Relaxed structures from a DFT study of S on As's site at the Ga core of the Lomer edge dislocation in GaAs (F-43m)

They can include metastable forms and reference structures, such as a clean host or a free molecule. Learned potentials proposed many of the starting structures, and made any amorphous part.

The defect in the dipole's cell (As279Ga280S, charge +1), relaxed in r2SCAN:
560
Lattice="19.9079 -20.1493 -2.0116 19.9108 20.1493 1.9971 0 0 16.0337" pbc="T T T"
Ga 19.959 -18.004 -0.005
As 22.067 -16.573 -0.014
As 18.082 -16.512 -0.008
Ga 24.437 -12.281 -0.008
Ga 20.443 -12.249 -0.008
Ga 16.544 -12.138 -0.006
Ga 12.633 -11.979 -0.005
As 26.514 -10.881 -0.01
As 18.533 -10.754 -0.007
As 22.456 -10.814 -0.009
As 10.617 -10.675 -0.004
As 14.636 -10.673 -0.006
Ga 8.634 -6.687 -0.003
Ga 12.587 -6.661 -0.005
Ga 16.495 -6.562 -0.006
Ga 20.367 -6.477 -0.008
Ga 24.377 -6.468 -0.01
Ga 28.466 -6.377 -0.011
Ga 32.575 -6.379 -0.011
As 10.597 -5.347 -0.004
As 6.719 -5.242 -0.003
As 14.498 -5.22 -0.005
As 18.353 -5.038 -0.007
As 22.317 -5.028 -0.008
As 26.355 -4.975 -0.01
As 34.686 -4.979 -0.012
As 30.521 -4.854 -0.011
Ga 5.041 -1.185 -0.001
Ga 9.394 -1.157 -0.004
Ga 11.842 -1.204 -0.004
Ga 1.488 -0.769 -0.001
Ga 15.693 -0.824 -0.007
Ga 19.698 -0.745 -0.007
Ga 23.732 -0.7 -0.009
Ga 37.307 -0.706 -0.014
Ga 27.821 -0.621 -0.01
Ga 33.227 -0.622 -0.012
As 19.554 -19.404 1.997
Ga 18.294 -15.093 1.996
Ga 22.266 -15.144 1.993
As 20.335 -13.676 1.993
As 24.36 -13.749 1.987
As 16.478 -13.517 1.998
Ga 18.53 -9.36 1.997
Ga 22.455 -9.367 1.995
Ga 26.5 -9.391 1.995
Ga 30.524 -9.398 1.995
Ga 10.617 -9.334 2
Ga 14.622 -9.325 1.997
As 8.606 -8.021 2.003
As 12.617 -8.006 1.997
As 16.576 -7.931 1.997
As 20.471 -7.901 1.996
As 24.463 -7.929 1.994
As 28.51 -7.874 1.994
Ga 10.575 -3.988 1.981
Ga 6.856 -3.886 1.992
Ga 14.377 -3.855 1.994
Ga 18.16 -3.627 1.997
Ga 22.13 -3.597 1.996
Ga 26.22 -3.52 1.994
Ga 34.817 -3.524 1.992
Ga 30.52 -3.361 1.993
As 12.424 -2.501 1.992
As 8.747 -2.445 1.985
As 16.108 -2.214 1.998
As 20.048 -2.15 1.997
As 24.059 -2.119 1.996
As 36.978 -2.121 1.992
As 28.222 -2.024 1.994
As 32.822 -2.023 1.992
Ga 13.089 1.911 2.004
Ga 8.309 1.983 1.989
Ga 4.089 2.098 2.027
Ga 17.193 2.097 1.998
Ga 21.198 2.144 1.996
Ga 25.134 2.204 1.996
Ga 35.928 2.206 1.991
Ga 28.796 2.682 1.994
Ga 32.264 2.681 1.993
As 10.669 3.145 2.003
As 6.285 3.453 1.98
As 15.011 3.476 2.001
As 19.106 3.585 1.998
As 23.073 3.635 1.996
As 26.773 3.932 1.994
As 34.287 3.933 1.992
As 30.53 4.278 1.993
Ga 8.605 7.729 2.003
Ga 12.637 7.728 2.003
Ga 16.71 7.862 1.999
Ga 20.703 7.895 1.997
Ga 24.598 8.003 1.995
Ga 28.514 8.168 1.994
As 10.62 9.248 2.001
As 14.633 9.267 2
As 18.687 9.33 1.998
As 22.611 9.391 1.996
As 26.505 9.467 1.995
Ga 20.746 13.644 1.997
Ga 24.633 13.566 1.995
Ga 16.751 13.672 1.999
As 18.81 15.11 1.998
As 22.759 15.075 1.996
As 5.05 -2.32 2.102
Ga 19.95 -18.001 4.002
As 22.046 -16.564 3.999
As 18.074 -16.51 4.001
Ga 20.443 -12.251 3.999
Ga 24.439 -12.29 3.995
Ga 16.544 -12.138 4.002
Ga 12.633 -11.978 4.003
As 26.512 -10.883 3.998
As 18.534 -10.755 4
As 22.459 -10.819 3.996
As 10.617 -10.673 4.005
As 14.636 -10.672 4.001
Ga 8.638 -6.678 4.007
Ga 12.583 -6.653 3.993
Ga 16.494 -6.56 4
Ga 20.368 -6.478 4.001
Ga 24.377 -6.469 3.999
Ga 28.466 -6.377 3.998
Ga 32.576 -6.378 3.998
As 10.598 -5.332 3.988
As 6.732 -5.227 4.007
As 14.498 -5.216 3.999
As 18.355 -5.039 4.001
As 22.318 -5.029 4
As 26.355 -4.975 3.998
As 34.688 -4.978 3.997
As 30.522 -4.855 3.998
Ga 9.407 -1.229 4.015
Ga 11.84 -1.235 4.004
Ga 1.528 -0.751 4.011
Ga 5.56 -0.791 4.02
Ga 15.687 -0.823 4.004
Ga 19.697 -0.745 4.001
Ga 23.731 -0.7 4
Ga 37.318 -0.701 3.995
Ga 27.821 -0.621 3.998
Ga 33.231 -0.621 3.996
As 7.775 0.549 3.962
As 13.488 0.529 4.007
As 3.672 0.696 4.014
As 17.56 0.694 4.002
As 21.59 0.743 4
As 25.626 0.816 4
As 35.43 0.819 3.994
As 29.285 1.344 3.998
As 31.771 1.345 3.997
Ga 10.631 4.657 4.02
Ga 6.424 4.903 4
Ga 14.839 4.913 4.007
Ga 18.889 5.006 4.002
Ga 22.855 5.05 4.001
Ga 26.683 5.304 3.999
Ga 34.376 5.306 3.996
Ga 30.53 5.577 3.997
As 8.59 6.22 4.005
As 12.662 6.223 4.007
As 16.8 6.412 4.004
As 20.817 6.474 4.002
As 24.668 6.628 3.999
As 28.519 6.835 3.998
As 32.539 6.837 3.996
Ga 14.638 10.755 4.005
Ga 18.678 10.77 4.004
Ga 22.608 10.78 4.002
Ga 26.516 10.809 4
As 16.673 12.215 4.004
As 20.661 12.233 4.006
As 24.562 12.208 4.002
As 12.628 12.274 4.005
Ga 22.899 16.442 4.029
Ga 18.985 16.538 4.004
As 21.069 17.985 4.008
As 19.554 -19.403 6.005
Ga 18.291 -15.092 6.006
Ga 22.259 -15.139 6.004
As 20.329 -13.672 6.005
As 24.349 -13.739 6.003
As 16.476 -13.514 6.007
Ga 18.53 -9.36 6.005
Ga 22.459 -9.373 6.003
Ga 26.5 -9.393 6.002
Ga 30.523 -9.399 6.002
Ga 10.62 -9.331 6.008
Ga 14.62 -9.322 6.002
As 8.609 -8.017 6.011
As 12.617 -8 5.999
As 16.577 -7.93 6.004
As 20.474 -7.904 6.004
As 24.464 -7.93 6.003
As 28.51 -7.875 6.002
Ga 10.613 -4.022 6.008
Ga 6.85 -3.862 6.01
Ga 14.389 -3.862 6.007
Ga 18.164 -3.627 6.005
Ga 22.133 -3.597 6.004
Ga 26.221 -3.52 6.002
Ga 34.826 -3.521 6
Ga 30.523 -3.36 6.001
As 8.789 -2.501 6.012
As 12.441 -2.51 6.008
As 5.129 -2.21 6.008
As 16.114 -2.214 6.007
As 20.051 -2.15 6.005
As 24.06 -2.119 6.004
As 36.99 -2.119 5.999
As 28.224 -2.024 6.002
As 32.827 -2.023 6.001
Ga 8.194 1.925 5.998
Ga 13.058 1.913 6.009
Ga 4.058 2.106 6.018
Ga 17.186 2.097 6.006
Ga 21.196 2.143 6.005
Ga 25.133 2.204 6.004
Ga 35.925 2.207 5.999
Ga 28.795 2.681 6.002
Ga 32.262 2.681 6.001
As 10.623 3.113 6.008
As 6.246 3.47 6.009
As 14.998 3.468 6.008
As 19.102 3.583 6.006
As 23.071 3.635 6.005
As 26.772 3.931 6.003
As 34.284 3.933 6.001
As 30.529 4.278 6.002
Ga 8.602 7.725 6.011
Ga 12.636 7.724 6.012
Ga 16.71 7.863 6.009
Ga 20.703 7.895 6.007
Ga 24.599 8.003 6.004
Ga 28.515 8.169 6.003
As 10.618 9.245 6.009
As 14.632 9.265 6.009
As 18.687 9.33 6.009
As 22.612 9.391 6.006
As 26.506 9.467 6.005
Ga 20.748 13.644 6.017
Ga 24.647 13.577 6.003
Ga 16.754 13.674 6.009
As 18.814 15.112 6.01
As 22.762 15.071 6.037
Ga 19.95 -18.001 8.009
As 22.046 -16.564 8.009
As 18.074 -16.51 8.01
Ga 24.438 -12.289 8.011
Ga 20.441 -12.25 8.011
Ga 16.541 -12.133 8.011
Ga 12.634 -11.977 8.012
As 26.512 -10.883 8.007
As 18.532 -10.753 8.011
As 22.458 -10.818 8.01
As 10.619 -10.672 8.013
As 14.633 -10.665 8.011
Ga 8.636 -6.674 8.014
Ga 12.596 -6.668 8.011
Ga 16.499 -6.563 8.01
Ga 20.37 -6.479 8.008
Ga 24.378 -6.469 8.007
Ga 28.467 -6.377 8.006
Ga 32.579 -6.377 8.005
As 10.613 -5.354 8.013
As 6.729 -5.223 8.014
As 14.504 -5.222 8.011
As 18.357 -5.039 8.009
As 22.319 -5.029 8.008
As 26.357 -4.975 8.006
As 34.692 -4.977 8.004
As 30.524 -4.854 8.005
Ga 9.407 -1.226 8.013
Ga 11.84 -1.234 8.013
Ga 5.563 -0.815 8.015
Ga 15.685 -0.822 8.01
Ga 1.54 -0.74 8.016
Ga 19.696 -0.745 8.009
Ga 23.731 -0.7 8.008
Ga 37.322 -0.699 8.003
Ga 27.821 -0.621 8.006
Ga 33.232 -0.62 8.005
As 7.758 0.54 8.014
As 13.486 0.532 8.011
As 3.682 0.694 8.016
As 17.559 0.694 8.009
As 21.589 0.743 8.009
As 25.625 0.816 8.008
As 35.431 0.819 8.003
As 29.284 1.344 8.006
As 31.771 1.344 8.005
Ga 10.618 4.64 8.013
Ga 6.408 4.916 8.014
Ga 14.833 4.91 8.011
Ga 18.887 5.005 8.01
Ga 22.854 5.05 8.009
Ga 26.684 5.304 8.007
Ga 34.374 5.307 8.004
Ga 30.53 5.577 8.006
As 8.585 6.218 8.014
As 12.654 6.215 8.012
As 16.796 6.408 8.011
As 20.816 6.473 8.01
As 24.668 6.627 8.008
As 28.52 6.836 8.007
As 32.538 6.838 8.005
Ga 14.639 10.755 8.013
Ga 18.68 10.771 8.015
Ga 22.614 10.784 8.009
Ga 26.52 10.813 8.008
As 16.675 12.216 8.013
As 20.664 12.234 8.02
As 24.568 12.213 8.009
As 12.629 12.274 8.013
Ga 19.005 16.548 8.011
Ga 22.98 16.526 8.011
As 21.091 17.998 8.012
As 19.553 -19.404 10.014
Ga 18.294 -15.092 10.013
Ga 22.266 -15.143 10.016
As 20.335 -13.675 10.015
As 24.36 -13.748 10.019
As 16.478 -13.515 10.015
Ga 18.529 -9.358 10.015
Ga 22.456 -9.367 10.012
Ga 26.501 -9.391 10.01
Ga 30.524 -9.398 10.008
Ga 10.619 -9.331 10.017
Ga 14.62 -9.321 10.019
As 8.609 -8.017 10.017
As 12.616 -8 10.024
As 16.576 -7.929 10.017
As 20.471 -7.901 10.013
As 24.464 -7.929 10.011
As 28.511 -7.874 10.01
Ga 10.613 -4.022 10.019
Ga 6.851 -3.862 10.017
Ga 14.389 -3.861 10.016
Ga 18.164 -3.627 10.013
Ga 22.133 -3.598 10.012
Ga 26.222 -3.52 10.01
Ga 34.826 -3.522 10.008
Ga 30.523 -3.361 10.009
As 8.789 -2.501 10.014
As 12.441 -2.51 10.018
As 5.129 -2.211 10.022
As 16.114 -2.214 10.013
As 20.051 -2.15 10.013
As 24.06 -2.119 10.012
As 36.99 -2.119 10.007
As 28.224 -2.024 10.01
As 32.827 -2.023 10.008
Ga 8.194 1.925 10.031
Ga 13.058 1.913 10.014
Ga 4.058 2.106 10.014
Ga 17.185 2.097 10.013
Ga 21.196 2.143 10.013
Ga 25.133 2.204 10.012
Ga 35.925 2.207 10.007
Ga 28.795 2.681 10.01
Ga 32.262 2.681 10.009
As 10.623 3.113 10.018
As 6.246 3.47 10.02
As 14.997 3.468 10.014
As 19.102 3.582 10.014
As 23.072 3.634 10.013
As 26.773 3.931 10.011
As 34.284 3.933 10.009
As 30.529 4.278 10.01
Ga 8.602 7.725 10.016
Ga 12.635 7.724 10.013
Ga 16.708 7.86 10.014
Ga 20.706 7.895 10.013
Ga 24.601 8.004 10.012
Ga 28.516 8.17 10.011
As 10.618 9.245 10.017
As 14.632 9.265 10.015
As 18.686 9.325 10.014
As 22.614 9.392 10.012
As 26.508 9.468 10.012
Ga 24.647 13.583 10.012
Ga 16.761 13.677 10.015
Ga 20.772 13.671 10.014
As 18.822 15.118 10.014
As 22.79 15.111 10.013
Ga 19.959 -18.003 12.015
As 22.066 -16.573 12.022
As 18.081 -16.511 12.017
Ga 24.437 -12.281 12.015
Ga 20.443 -12.249 12.018
Ga 16.544 -12.137 12.019
Ga 12.633 -11.978 12.02
As 26.514 -10.881 12.015
As 18.533 -10.754 12.019
As 22.456 -10.814 12.016
As 10.617 -10.673 12.02
As 14.636 -10.672 12.02
Ga 8.638 -6.678 12.021
Ga 12.583 -6.653 12.03
Ga 16.493 -6.56 12.022
Ga 20.368 -6.477 12.017
Ga 24.377 -6.468 12.015
Ga 28.466 -6.377 12.014
Ga 32.577 -6.379 12.013
As 10.598 -5.332 12.039
As 6.732 -5.227 12.02
As 14.498 -5.216 12.024
As 18.354 -5.038 12.018
As 22.318 -5.028 12.017
As 26.356 -4.975 12.015
As 34.688 -4.978 12.012
As 30.523 -4.854 12.014
Ga 9.407 -1.229 12.01
Ga 11.84 -1.235 12.022
Ga 1.528 -0.751 12.022
Ga 5.56 -0.791 12.011
Ga 15.686 -0.823 12.016
Ga 19.697 -0.745 12.017
Ga 23.731 -0.7 12.016
Ga 37.318 -0.701 12.011
Ga 27.821 -0.621 12.015
Ga 33.231 -0.621 12.013
As 13.488 0.53 12.015
As 3.672 0.696 12.018
As 17.56 0.694 12.017
As 21.59 0.743 12.017
As 25.626 0.815 12.017
As 35.43 0.819 12.011
As 29.285 1.344 12.015
As 31.772 1.344 12.013
Ga 10.631 4.657 12.006
Ga 6.423 4.903 12.029
Ga 14.838 4.912 12.015
Ga 18.889 5.006 12.017
Ga 22.855 5.05 12.017
Ga 26.684 5.304 12.015
Ga 34.376 5.307 12.013
Ga 30.531 5.577 12.014
As 8.59 6.22 12.022
As 12.662 6.222 12.018
As 16.799 6.41 12.018
As 20.818 6.473 12.017
As 24.669 6.628 12.015
As 28.52 6.836 12.015
As 32.54 6.838 12.013
Ga 14.639 10.755 12.018
Ga 18.68 10.771 12.014
Ga 22.614 10.784 12.016
Ga 26.52 10.813 12.015
As 16.676 12.216 12.018
As 20.664 12.233 12.007
As 24.568 12.213 12.014
As 12.629 12.274 12.02
Ga 19.005 16.548 12.018
Ga 22.98 16.526 12.015
As 21.091 17.998 12.014
As 7.774 0.549 12.067
As 5.05 -2.32 13.929
As 19.538 -19.4 14.022
Ga 18.295 -15.093 14.022
Ga 22.268 -15.14 14.021
As 20.335 -13.675 14.021
As 24.353 -13.734 14.02
As 16.479 -13.517 14.023
Ga 18.53 -9.359 14.023
Ga 22.456 -9.367 14.02
Ga 26.501 -9.39 14.019
Ga 30.524 -9.397 14.018
Ga 10.617 -9.334 14.025
Ga 14.622 -9.325 14.024
As 8.606 -8.021 14.024
As 12.617 -8.006 14.026
As 16.576 -7.931 14.024
As 20.471 -7.901 14.022
As 24.464 -7.928 14.02
As 28.511 -7.874 14.019
Ga 10.576 -3.988 14.046
Ga 6.856 -3.886 14.035
Ga 14.376 -3.855 14.029
Ga 18.159 -3.627 14.022
Ga 22.13 -3.597 14.021
Ga 26.22 -3.52 14.019
Ga 34.817 -3.525 14.017
Ga 30.52 -3.361 14.018
As 12.424 -2.501 14.035
As 8.747 -2.445 14.041
As 16.107 -2.214 14.022
As 20.048 -2.15 14.022
As 24.059 -2.119 14.021
As 36.978 -2.121 14.014
As 28.223 -2.024 14.019
As 32.822 -2.023 14.017
Ga 13.088 1.911 14.019
Ga 8.309 1.983 14.04
Ga 4.089 2.098 14.005
Ga 17.193 2.097 14.021
Ga 21.199 2.143 14.021
Ga 25.134 2.204 14.021
Ga 35.928 2.207 14.015
Ga 28.797 2.682 14.019
Ga 32.264 2.681 14.017
As 10.669 3.145 14.022
As 6.285 3.453 14.049
As 15.01 3.475 14.022
As 19.106 3.584 14.022
As 23.073 3.635 14.021
As 26.774 3.932 14.019
As 34.287 3.933 14.017
As 30.531 4.278 14.018
Ga 8.605 7.729 14.024
Ga 12.638 7.728 14.022
Ga 16.711 7.863 14.022
Ga 20.704 7.895 14.021
Ga 24.6 8.003 14.019
Ga 28.515 8.169 14.019
As 10.62 9.248 14.024
As 14.633 9.267 14.023
As 18.688 9.33 14.02
As 22.612 9.391 14.019
As 26.506 9.467 14.019
Ga 20.748 13.644 14.01
Ga 24.647 13.577 14.02
Ga 16.754 13.674 14.022
As 18.814 15.112 14.019
As 22.762 15.07 13.989
As 13.502 0.542 16.028
As 3.651 0.723 16.033
S 7.952 0.724 16.031
As 17.564 0.696 16.026
As 21.591 0.743 16.026
As 25.626 0.816 16.025
As 35.426 0.82 16.019
As 29.285 1.344 16.023
As 31.771 1.345 16.022
Ga 10.637 4.669 16.029
Ga 6.415 4.928 16.031
Ga 14.841 4.913 16.028
Ga 18.89 5.006 16.026
Ga 22.855 5.05 16.025
Ga 26.684 5.304 16.023
Ga 34.376 5.306 16.021
Ga 30.531 5.577 16.022
As 8.591 6.226 16.03
As 12.667 6.228 16.029
As 16.801 6.413 16.027
As 20.818 6.475 16.026
As 24.668 6.628 16.024
As 28.52 6.835 16.023
As 32.539 6.837 16.021
Ga 14.638 10.755 16.028
Ga 18.678 10.77 16.026
Ga 22.608 10.78 16.023
Ga 26.516 10.809 16.024
As 16.673 12.215 16.027
As 20.661 12.233 16.021
As 24.562 12.208 16.022
As 12.628 12.274 16.029
Ga 22.899 16.442 15.997
Ga 18.985 16.538 16.026
As 21.069 17.985 16.019
